Relaxed structures from a DFT study of these cases:
- Ti on In's site with added H near the interface of amorphous HfO2 on amorphous In3GaZn2O8
- Ti on In's site near the interface of amorphous HfO2 on amorphous In3GaZn2O8

They can include metastable forms and reference structures, such as a clean host or a free molecule. Learned potentials proposed many of the starting structures, and made any amorphous part.

A periodic cell (Ga10Hf40In29O160TiZn20, charge +1), relaxed in r2SCAN:
260
Lattice="11 0 0 0 11 0 0 0 26.6804" pbc="T T T"
O 7.912 0.958 0.002
O 4.343 5.732 0.337
In 1.724 9.253 0.268
O 5.046 0.021 0.537
Ga 0.85 4.081 0.749
O 3.47 8.258 0.745
In 9.633 1.837 0.948
O 10.526 5.4 0.931
Zn 5.04 1.895 1.064
O 0.403 7.791 1.144
O 6.986 5.313 1.437
Zn 6.911 7.41 1.433
O 7.431 9.634 1.476
O 8.861 7.339 1.619
In 9.628 9.391 1.803
O 0.575 2.619 1.923
O 0.718 10.206 1.934
In 1.876 0.954 2.004
O 1.937 5.032 2.029
In 4.853 9.507 1.965
In 3.655 6.5 2.112
Zn 7.219 0.441 2.174
In 8.872 5.265 2.327
O 3.551 2.182 2.405
Ga 0.728 6.453 2.413
O 9.239 0.407 2.484
O 6.384 2.276 2.522
Zn 5.903 4.125 2.451
O 9.12 3.203 2.754
O 5.38 7.611 2.78
O 3.139 10.42 2.988
Zn 3.012 3.793 3.338
O 2.117 7.321 3.324
O 4.584 5.02 3.495
O 5.821 10.72 3.514
O 10.515 5.888 3.684
In 1.562 9.236 3.74
Zn 4.307 0.904 3.778
Zn 7.733 2.413 3.949
O 10.291 9.093 3.921
In 10.972 3.433 3.954
O 0.7 1.312 4.242
O 7.885 5.635 4.234
In 9.976 0.146 4.513
In 5.785 6.572 4.652
In 9.249 7.376 4.671
O 1.85 3.862 4.884
O 7.289 8.088 4.921
O 8.04 0.704 4.958
In 6.676 9.964 5.283
O 3.558 1.454 5.423
O 9.769 3.645 5.627
O 7.032 3.098 5.664
Ga 8.065 4.65 5.833
O 3.876 6.891 5.764
O 1.871 9.168 5.826
In 1.575 1.403 6.168
In 2.625 5.247 6.252
O 4.759 9.772 6.301
O 6.291 5.492 6.364
O 10.741 0.1 6.521
Ga 3.44 8.487 6.514
O 9.872 7.977 6.567
Ga 4.29 0.5 6.819
Zn 5.477 3.613 6.869
In 7.641 1.456 6.952
Zn 0.298 9.211 6.963
O 7.452 10.384 7.191
O 5.583 1.622 7.435
O 8.796 5.35 7.416
O 0.965 5.536 7.433
In 10.509 3.986 7.642
O 3.816 4.24 7.573
O 2.737 0.427 7.78
O 0.863 2.34 7.933
Ga 9.069 7.092 7.92
O 9.078 2.353 8.094
Zn 6.339 6.084 8.162
O 3.175 8.177 8.409
In 10.364 0.622 8.55
O 7.471 7.578 8.747
O 6.342 4.155 8.857
O 0.581 9.734 8.876
Zn 1.149 6.374 9.114
In 7.034 9.72 9.073
O 10.314 7.078 9.304
Zn 5.444 1.328 9.442
Zn 2.101 2.102 9.406
In 2.692 10.072 9.373
In 4.377 4.422 9.647
O 4.944 10.424 9.575
O 7.309 1.226 9.709
O 9.089 10.076 9.659
In 8.035 3.389 9.776
O 10.045 4.311 9.793
O 5.128 6.571 9.764
O 3.991 2.417 9.908
Ti 3.483 7.447 10.124
O 2.707 5.644 10.155
Ga 10.447 8.833 10.201
O 10.473 1.231 10.509
O 1.52 7.761 10.614
O 2.343 0.484 10.789
Ga 9.709 5.934 10.844
In 6.91 7.12 11.059
O 6.715 9.184 11.118
O 1.673 3.025 11.161
O 7.93 5.293 11.171
In 8.555 0.601 11.255
O 9.108 7.696 11.345
O 3.705 8.831 11.308
Ga 5.152 10.074 11.556
In 10.641 3.065 11.658
O 8.533 2.729 11.765
Zn 0.768 0.357 11.861
O 10.937 9.577 11.939
In 3.597 1.929 11.976
O 4.107 4.103 12.028
In 2.092 4.833 12.097
O 10.892 5.278 12.143
O 5.445 0.865 12.204
O 5.466 6.774 12.575
In 1.411 8.216 12.717
Zn 8.071 4.235 12.931
O 10.794 1.451 13.135
In 9.188 8.808 13.124
O 8.168 10.722 13.056
Ga 5.045 5.136 13.223
O 2.256 6.412 13.443
O 2.602 0.983 13.564
O 5.149 9.818 13.574
O 6.399 4.039 13.768
O 1.179 3.842 13.89
O 10.723 7.535 13.876
Zn 5.853 8.022 14.012
Hf 6.33 0.39 14.225
O 7.738 7.832 14.153
O 9.273 4.626 14.38
Hf 0.09 5.619 14.38
Zn 3.365 10.355 14.366
O 2.292 8.735 14.591
Zn 9.722 0.681 14.673
Hf 1.144 1.984 14.703
O 4.337 5.295 14.956
O 5.208 1.914 15.068
O 8.018 0.423 15.423
Hf 3.117 6.954 15.371
O 0.436 10.897 15.352
Zn 8.337 6.751 15.565
O 10.385 2.391 15.659
Hf 5.828 3.903 15.749
O 4.876 7.956 15.685
O 1.532 5.799 15.939
O 5.743 10.701 16.105
O 2.437 2.381 16.212
O 10.043 5.979 16.239
O 6.981 5.453 16.341
O 3.049 10.735 16.292
O 7.498 2.821 16.372
Hf 9.265 3.898 16.399
Hf 1.321 9.733 16.693
Hf 4.312 1.209 16.824
O 7.629 7.928 17.076
Hf 5.799 8.923 17.199
Hf 7.799 0.957 17.343
O 4.652 3.398 17.309
O 2.45 7.847 17.265
O 10.77 8.296 17.394
O 0.113 4.095 17.596
Hf 0.636 6.431 17.685
O 9.481 10.697 17.672
Hf 1.999 3.328 17.901
O 8.634 4.665 18.199
O 5.927 1.274 18.278
O 9.223 2.082 18.288
Hf 7.087 6.022 18.326
O 5.279 7.381 18.422
Hf 9.019 8.823 18.352
O 4.481 9.903 18.52
O 7.211 10.047 18.504
O 1.266 10.671 18.479
O 3.348 1.888 18.661
O 2.178 5.171 18.746
O 0.884 2.141 19.132
Hf 10.469 0.57 19.254
O 5.976 4.808 19.307
Hf 5.226 3.001 19.418
Hf 10.042 3.685 19.439
Hf 3.601 8.154 19.379
O 10.674 5.87 19.516
O 8.335 7.189 19.5
O 1.481 7.718 19.742
O 9.996 9.49 20.017
Hf 5.893 10.706 20.03
Hf 2.491 0.678 20.083
O 6.812 2.417 20.486
O 4.505 1.036 20.717
O 9.812 1.951 20.733
O 8.697 4.508 20.732
Hf 1.523 5.777 20.654
O 3.62 6.587 20.67
O 2.71 9.712 20.738
O 5.076 9.04 20.905
O 0.632 0.188 21.016
O 4.295 3.69 21.132
O 0.475 3.996 21.054
Hf 9.288 6.351 21.147
Hf 0.699 9.075 21.198
O 7.322 10.652 21.386
O 2.298 1.929 21.714
O 0.098 6.985 21.892
Hf 7.482 3.458 21.978
Hf 0.317 2.148 22.088
O 8.025 7.619 22.102
Hf 4.403 5.488 22.212
O 6.417 5.19 22.387
O 2.261 5.631 22.548
Hf 4.146 2.144 22.644
Hf 3.904 9.132 22.59
Hf 8.204 9.532 22.672
O 1.961 8.563 22.829
O 10.218 9.407 22.81
O 4.198 0.028 23.119
O 8.867 5.378 23.097
O 6.187 2.347 23.257
O 8.881 2.614 23.292
O 4.805 7.367 23.282
O 4.036 4.048 23.619
O 0.607 0.67 23.738
O 0.434 3.247 23.824
Hf 7.263 6.581 23.804
Hf 1.352 6.864 23.829
O 7.276 8.644 24.277
O 8.607 10.922 24.279
Hf 9.726 4.2 24.544
O 3.213 1.834 24.562
Hf 7.51 1.713 24.697
Hf 10.509 10.249 24.698
O 6.13 0.184 24.945
O 10.933 5.906 24.917
O 3.737 9.195 24.87
O 5.757 5.788 25.003
O 2.804 6.299 25.062
Hf 4.123 0.117 25.266
Hf 1.179 1.893 25.277
O 0.585 8.499 25.253
O 8.062 3.501 25.526
O 8.401 6.269 25.516
Hf 3.871 4.309 25.589
Hf 4.485 7.377 25.591
Hf 7.29 9.874 26.073
O 10.841 0.568 26.216
O 10.614 3.132 26.209
O 9.297 9.143 26.23
O 5.316 3.141 26.329
O 2.185 3.507 26.296
Zn 6.775 4.699 26.308
Hf 10.039 7.111 26.357
O 2.381 0.31 26.522
O 6.032 8.293 26.57

A periodic cell (Ga10Hf40In29O160TiZn20, net moment 1 μB), relaxed in r2SCAN:
260
Lattice="11 0 0 0 11 0 0 0 26.6804" pbc="T T T"
O 4.339 5.744 0.32
In 1.723 9.256 0.267
O 5.066 0.009 0.496
Ga 0.829 4.09 0.742
O 3.48 8.265 0.71
O 10.491 5.391 0.894
In 9.615 1.844 0.951
Zn 5.056 1.876 1.086
O 0.409 7.775 1.112
O 6.999 5.301 1.416
Zn 6.896 7.389 1.418
O 7.403 9.668 1.467
O 8.846 7.344 1.555
In 9.6 9.389 1.788
O 0.565 2.616 1.897
O 0.685 10.216 1.885
In 1.86 0.965 2.002
O 1.935 5.058 1.976
In 4.855 9.516 1.958
In 3.657 6.51 2.111
Zn 7.215 0.417 2.303
In 8.876 5.267 2.338
O 3.561 2.167 2.417
Ga 0.73 6.46 2.409
O 9.224 0.408 2.463
O 6.425 2.276 2.491
Zn 5.923 4.122 2.457
O 5.387 7.615 2.748
O 9.134 3.203 2.765
O 3.118 10.418 2.922
Zn 3.021 3.807 3.304
O 2.111 7.352 3.29
O 4.597 5.025 3.464
O 5.768 10.714 3.538
O 10.498 5.918 3.66
In 1.518 9.26 3.695
Zn 4.229 0.867 3.832
O 10.249 9.084 3.881
Zn 7.733 2.455 3.962
In 10.984 3.397 3.992
O 0.692 1.283 4.245
O 7.872 5.617 4.244
In 9.938 0.132 4.497
In 5.765 6.576 4.664
In 9.229 7.379 4.676
O 1.85 3.958 4.8
O 7.992 0.702 4.927
O 7.27 8.09 4.896
In 6.633 9.948 5.315
O 3.496 1.363 5.497
O 3.827 6.921 5.645
O 7.032 3.112 5.682
O 9.786 3.681 5.661
O 1.848 9.357 5.75
Ga 8.08 4.66 5.868
In 1.531 1.141 6.219
In 2.594 5.287 6.221
O 4.747 9.728 6.347
O 6.295 5.514 6.393
O 10.641 0.044 6.506
Ga 3.35 8.486 6.478
O 9.896 7.919 6.57
Ga 4.266 0.437 6.902
In 7.633 1.442 6.933
Zn 5.473 3.614 6.866
Zn 0.308 9.175 6.957
O 7.466 10.368 7.203
O 5.569 1.606 7.435
O 3.812 4.271 7.533
O 8.783 5.298 7.499
O 1.027 5.508 7.531
In 10.58 3.964 7.678
O 2.754 0.307 7.93
O 0.848 2.227 7.937
Ga 9.152 7.036 7.957
O 9.061 2.336 8.099
Zn 6.399 6.043 8.212
O 2.826 8.073 8.2
In 10.305 0.579 8.549
O 7.522 7.535 8.794
O 0.5 9.766 8.84
O 6.291 4.154 8.893
Zn 1.502 6.748 8.977
In 7.044 9.681 9.082
Zn 2.164 1.845 9.337
O 10.428 7.015 9.299
Zn 5.429 1.309 9.424
In 2.652 9.726 9.482
In 4.268 4.452 9.574
O 5.01 10.377 9.622
O 7.291 1.211 9.739
O 9.062 10.022 9.728
In 8.002 3.351 9.763
O 10.041 4.229 9.819
O 3.983 2.421 9.9
O 5.177 6.542 10
Ga 10.522 8.807 10.24
O 2.723 5.77 10.323
O 10.454 1.165 10.524
O 1.357 8.091 10.689
O 2.392 0.329 10.806
Ga 9.808 5.893 10.783
In 7.058 7.102 11.027
O 1.669 2.926 11.167
O 7.996 5.267 11.192
O 6.771 9.14 11.215
In 8.539 0.54 11.265
Ti 3.876 7.045 11.277
O 9.199 7.648 11.346
O 3.798 8.821 11.391
Ga 5.221 10.106 11.548
In 10.61 3 11.57
Zn 0.784 0.35 11.846
O 8.504 2.68 11.78
In 3.575 1.885 11.936
O 4.063 4.061 12.085
In 2.025 4.745 12.111
O 10.795 9.68 12.098
O 5.456 0.88 12.247
O 10.896 5.238 12.18
O 5.365 6.741 12.559
In 1.303 8.272 12.758
Zn 8.024 4.187 12.905
O 2.748 6.603 13.013
O 10.828 1.49 13.143
In 9.127 8.791 13.106
O 8.119 10.726 13.108
Ga 4.96 5.067 13.303
O 2.617 0.993 13.585
O 5.165 9.831 13.608
O 6.385 4.091 13.836
O 10.707 7.463 13.873
O 1.23 3.913 13.962
O 7.712 7.66 14.037
Zn 5.873 8.061 13.997
Hf 6.336 0.419 14.233
Zn 3.362 10.36 14.343
O 9.17 4.567 14.418
Hf 10.943 5.547 14.379
Zn 9.734 0.692 14.636
O 2.262 8.73 14.589
Hf 1.157 2.002 14.696
O 4.283 5.296 15.018
O 5.2 1.929 15.117
O 8.037 0.487 15.434
Hf 3.146 7.022 15.374
O 0.45 10.916 15.37
Zn 8.268 6.704 15.569
O 10.407 2.406 15.654
O 4.914 7.97 15.677
Hf 5.796 3.902 15.814
O 1.478 5.934 15.778
O 5.786 10.713 16.126
O 2.444 2.341 16.23
O 9.987 5.947 16.249
O 3.08 10.69 16.28
O 7.459 2.838 16.427
Hf 9.253 3.854 16.44
O 6.909 5.479 16.392
Hf 1.324 9.742 16.696
Hf 4.309 1.175 16.85
O 7.658 7.96 17.037
O 2.493 7.836 17.247
Hf 5.826 8.94 17.213
Hf 7.801 0.954 17.354
O 4.586 3.422 17.356
O 10.796 8.286 17.374
O 0.162 4.12 17.566
Hf 0.646 6.404 17.633
O 9.49 10.705 17.672
Hf 2.056 3.322 17.906
O 9.259 2.112 18.239
O 8.643 4.677 18.207
O 5.932 1.278 18.291
Hf 9.048 8.823 18.341
Hf 7.085 6.031 18.357
O 5.313 7.4 18.435
O 4.496 9.922 18.513
O 7.226 10.047 18.511
O 1.281 10.682 18.474
O 3.361 1.856 18.672
O 2.192 5.205 18.693
O 0.906 2.157 19.12
Hf 10.492 0.587 19.24
O 5.984 4.808 19.322
Hf 5.233 2.998 19.446
Hf 10.077 3.707 19.43
Hf 3.623 8.172 19.397
O 10.694 5.892 19.485
O 8.351 7.21 19.491
O 1.514 7.746 19.739
O 10.018 9.501 19.999
Hf 5.903 10.718 20.038
Hf 2.501 0.69 20.111
O 6.839 2.435 20.478
Hf 1.542 5.801 20.63
O 3.642 6.581 20.646
O 4.524 1.056 20.727
O 9.83 1.97 20.699
O 8.719 4.518 20.71
O 2.725 9.731 20.741
O 5.083 9.05 20.9
O 0.634 0.2 21.009
O 0.495 4.018 21.03
O 4.286 3.701 21.128
Hf 9.305 6.36 21.144
Hf 0.709 9.088 21.198
O 7.34 10.664 21.374
O 2.297 1.946 21.72
O 0.114 6.996 21.865
Hf 7.505 3.483 21.976
Hf 0.311 2.164 22.096
O 8.037 7.621 22.082
Hf 4.407 5.505 22.222
O 6.421 5.201 22.37
O 2.266 5.653 22.524
Hf 3.912 9.145 22.606
Hf 4.154 2.164 22.657
Hf 8.22 9.534 22.659
O 1.973 8.573 22.82
O 10.235 9.402 22.791
O 4.189 0.048 23.107
O 8.87 5.377 23.062
O 6.197 2.364 23.226
O 8.916 2.62 23.256
O 4.817 7.373 23.259
O 4.04 4.063 23.618
O 0.602 0.689 23.719
O 0.446 3.272 23.81
Hf 7.264 6.593 23.798
Hf 1.356 6.874 23.828
O 8.626 10.93 24.23
O 7.281 8.656 24.25
Hf 9.727 4.22 24.541
O 3.22 1.853 24.556
Hf 7.533 1.705 24.663
Hf 10.512 10.255 24.694
O 3.765 9.204 24.843
O 6.135 0.196 24.902
O 10.938 5.915 24.898
O 5.761 5.793 24.989
O 2.811 6.308 25.036
O 0.59 8.51 25.232
Hf 4.126 0.13 25.261
Hf 1.174 1.899 25.274
O 8.035 3.519 25.459
O 8.414 6.259 25.47
Hf 3.86 4.312 25.596
Hf 4.494 7.383 25.596
Hf 7.279 9.903 26.074
O 10.842 0.572 26.194
O 10.592 3.126 26.182
O 9.285 9.156 26.202
O 5.29 3.141 26.341
O 2.163 3.52 26.276
Zn 6.755 4.678 26.301
Hf 10.03 7.118 26.351
O 2.381 0.317 26.491
O 6.057 8.285 26.536
O 7.937 0.969 26.61

A periodic cell (Ga10Hf40In29O160TiZn20, charge -4, net moment 1 μB), relaxed in r2SCAN:
260
Lattice="11 0 0 0 11 0 0 0 26.6804" pbc="T T T"
O 4.319 5.74 0.306
In 1.715 9.257 0.255
O 5.046 0.009 0.471
Ga 0.802 4.096 0.73
O 3.474 8.263 0.693
O 10.451 5.383 0.865
In 9.583 1.854 0.964
Zn 5.061 1.877 1.088
O 0.418 7.752 1.08
O 6.987 5.304 1.411
Zn 6.887 7.393 1.4
O 7.372 9.682 1.447
O 8.836 7.351 1.524
In 9.572 9.393 1.799
O 0.66 10.211 1.85
O 0.531 2.618 1.872
In 1.824 0.972 2.034
O 1.923 5.061 1.953
In 4.85 9.522 1.954
In 3.664 6.503 2.114
In 8.865 5.271 2.347
Zn 7.212 0.413 2.351
O 3.545 2.172 2.388
Ga 0.733 6.464 2.401
O 9.202 0.406 2.48
O 6.405 2.263 2.528
Zn 5.952 4.118 2.499
O 5.392 7.616 2.726
O 9.099 3.2 2.768
O 3.107 10.42 2.895
Zn 3.025 3.803 3.305
O 2.112 7.364 3.266
O 4.597 5.024 3.46
O 5.766 10.703 3.542
O 10.498 5.919 3.644
In 1.494 9.269 3.68
Zn 4.238 0.875 3.806
O 10.242 9.078 3.873
Zn 7.729 2.458 4.033
In 10.971 3.408 3.998
O 0.676 1.279 4.222
O 7.864 5.605 4.249
In 9.92 0.119 4.542
In 5.797 6.588 4.671
In 9.255 7.375 4.72
O 1.85 3.968 4.788
O 7.299 8.117 4.846
O 7.985 0.718 5.008
In 6.655 9.959 5.34
O 3.491 1.372 5.456
O 3.843 6.923 5.58
O 9.792 3.724 5.664
O 1.851 9.365 5.715
O 7.051 3.126 5.758
Ga 8.088 4.689 5.917
In 1.533 1.15 6.198
In 2.617 5.292 6.213
O 4.743 9.735 6.294
O 6.353 5.593 6.434
Ga 3.361 8.488 6.41
O 10.676 0.021 6.535
O 9.956 7.914 6.602
Ga 4.247 0.435 6.867
Zn 5.503 3.647 6.889
Zn 0.382 9.155 7.006
In 7.586 1.428 7.078
O 7.398 10.345 7.267
O 5.513 1.6 7.449
O 3.833 4.275 7.509
O 8.842 5.311 7.533
O 1.022 5.546 7.484
In 10.612 3.977 7.685
O 2.725 0.275 7.871
O 0.879 2.247 7.914
Ga 9.227 7.039 8.011
O 9.118 2.343 8.092
O 2.804 8.087 8.102
Zn 6.394 6.138 8.277
In 10.354 0.591 8.561
O 6.332 4.17 8.835
O 7.63 7.556 8.814
O 0.47 9.706 8.91
Zn 1.561 6.698 8.97
In 6.958 9.565 9.121
Zn 2.166 1.883 9.333
O 10.501 7.083 9.394
Zn 5.366 1.236 9.462
In 2.649 9.723 9.467
O 7.243 1.347 9.639
In 4.349 4.432 9.573
In 8.056 3.46 9.727
O 8.974 10.083 9.72
O 4.916 10.303 9.664
O 10.091 4.282 9.81
O 3.979 2.423 9.895
O 5.262 6.591 9.873
O 2.773 5.606 10.238
Ga 10.332 8.863 10.272
O 10.44 1.168 10.531
O 1.954 7.875 10.617
O 2.35 0.374 10.708
Ga 9.831 5.928 10.844
Ti 3.837 7.244 10.951
In 8.463 0.649 11.173
O 1.659 2.926 11.153
O 8.016 5.314 11.173
O 6.67 9.152 11.225
In 7.094 7.144 11.381
O 9.236 7.696 11.462
In 10.637 2.994 11.622
O 8.536 2.78 11.716
Ga 5.125 10.098 11.66
Zn 0.789 0.312 11.839
O 0.125 9.503 11.866
In 3.473 1.88 11.954
O 3.682 8.972 11.956
O 4.057 3.989 12.148
In 2.08 4.778 12.071
O 5.294 0.877 12.239
O 10.913 5.171 12.182
O 5.228 6.771 12.516
In 1.569 8.256 12.728
Zn 8.052 4.229 12.904
O 7.848 0.189 12.985
O 10.772 1.374 13.167
Ga 4.938 5.108 13.26
O 2.517 6.439 13.399
In 9.368 8.706 13.445
O 2.542 0.876 13.57
O 6.388 4.125 13.798
O 10.96 7.303 13.829
O 7.631 7.357 13.755
O 5.318 9.88 13.805
O 1.264 3.798 13.885
Zn 5.856 8.025 13.996
Hf 6.358 0.535 14.214
Zn 3.422 10.308 14.319
Zn 9.686 0.055 14.385
O 9.176 4.659 14.418
Hf 0.091 5.446 14.405
Hf 1.057 1.903 14.717
O 2.24 8.744 14.758
O 4.346 5.295 15.039
O 5.129 1.998 15.116
O 8.103 0.517 15.415
Zn 8.262 6.631 15.415
Hf 3.122 6.933 15.389
O 0.472 10.988 15.511
O 10.495 2.616 15.707
O 4.889 7.962 15.688
Hf 5.791 3.91 15.767
O 1.56 5.754 15.966
O 2.434 2.336 16.226
O 10.024 5.967 16.263
O 3.157 10.697 16.306
O 5.887 10.848 16.265
O 7.446 2.837 16.413
Hf 9.219 3.903 16.434
O 6.96 5.459 16.376
Hf 1.401 9.723 16.664
Hf 4.315 1.234 16.852
O 7.645 7.973 16.952
Hf 5.812 8.976 17.174
Hf 7.775 0.925 17.291
O 4.617 3.456 17.36
O 2.525 7.802 17.355
O 10.822 8.296 17.372
O 0.108 4.159 17.679
Hf 0.617 6.399 17.675
O 9.467 10.695 17.667
Hf 1.994 3.33 17.869
O 9.242 2.093 18.25
O 8.605 4.675 18.246
Hf 7.063 6.051 18.319
Hf 9.04 8.812 18.279
O 5.922 1.31 18.35
O 5.322 7.428 18.429
O 4.48 9.914 18.546
O 7.217 10.015 18.53
O 1.309 10.652 18.493
O 3.343 1.92 18.687
O 2.183 5.172 18.764
O 0.887 2.128 19.101
Hf 10.482 0.571 19.21
O 5.961 4.858 19.33
Hf 3.578 8.156 19.325
Hf 5.216 3.036 19.43
Hf 10.022 3.678 19.437
O 10.661 5.903 19.533
O 8.335 7.216 19.456
O 1.467 7.724 19.764
O 10.004 9.476 19.976
Hf 5.904 10.73 20.022
Hf 2.495 0.677 20.071
O 6.813 2.501 20.506
Hf 1.51 5.78 20.64
O 4.511 1.063 20.727
O 9.817 1.93 20.705
O 8.71 4.521 20.749
O 3.622 6.617 20.656
O 2.727 9.707 20.726
O 5.122 9.085 20.945
O 0.635 0.186 20.999
O 0.47 3.991 21.036
O 4.258 3.72 21.129
Hf 9.277 6.375 21.125
Hf 0.692 9.085 21.177
O 7.355 10.727 21.362
O 2.283 1.937 21.699
O 0.074 6.991 21.903
Hf 7.468 3.522 22.002
Hf 0.303 2.146 22.075
O 8.007 7.641 22.064
Hf 4.378 5.521 22.207
O 6.389 5.237 22.366
O 2.244 5.652 22.53
Hf 4.129 2.17 22.633
Hf 3.903 9.15 22.572
Hf 8.2 9.557 22.628
O 1.953 8.575 22.809
O 10.21 9.419 22.776
O 4.158 0.053 23.098
O 8.829 5.393 23.076
O 6.164 2.382 23.238
O 8.887 2.627 23.258
O 4.796 7.379 23.268
O 4.018 4.074 23.61
O 0.589 0.683 23.713
O 0.422 3.262 23.794
Hf 7.234 6.624 23.794
Hf 1.325 6.889 23.817
O 7.257 8.688 24.223
O 8.604 10.945 24.213
O 3.197 1.866 24.538
Hf 9.713 4.216 24.526
Hf 7.509 1.717 24.658
Hf 10.483 10.258 24.685
O 3.745 9.211 24.836
O 6.114 0.205 24.881
O 10.911 5.916 24.885
O 5.741 5.794 24.982
O 2.784 6.316 25.028
Hf 4.099 0.138 25.244
O 0.561 8.513 25.214
Hf 1.148 1.895 25.271
O 8.01 3.54 25.447
O 8.377 6.305 25.464
Hf 3.842 4.31 25.583
Hf 4.467 7.387 25.586
Hf 7.254 9.917 26.06
O 10.805 0.577 26.177
O 10.566 3.122 26.161
O 9.258 9.166 26.183
O 5.273 3.131 26.319
O 2.134 3.532 26.252
Zn 6.728 4.686 26.302
Hf 10.007 7.125 26.343
O 2.351 0.322 26.455
O 6.054 8.277 26.499
O 7.913 0.983 26.592
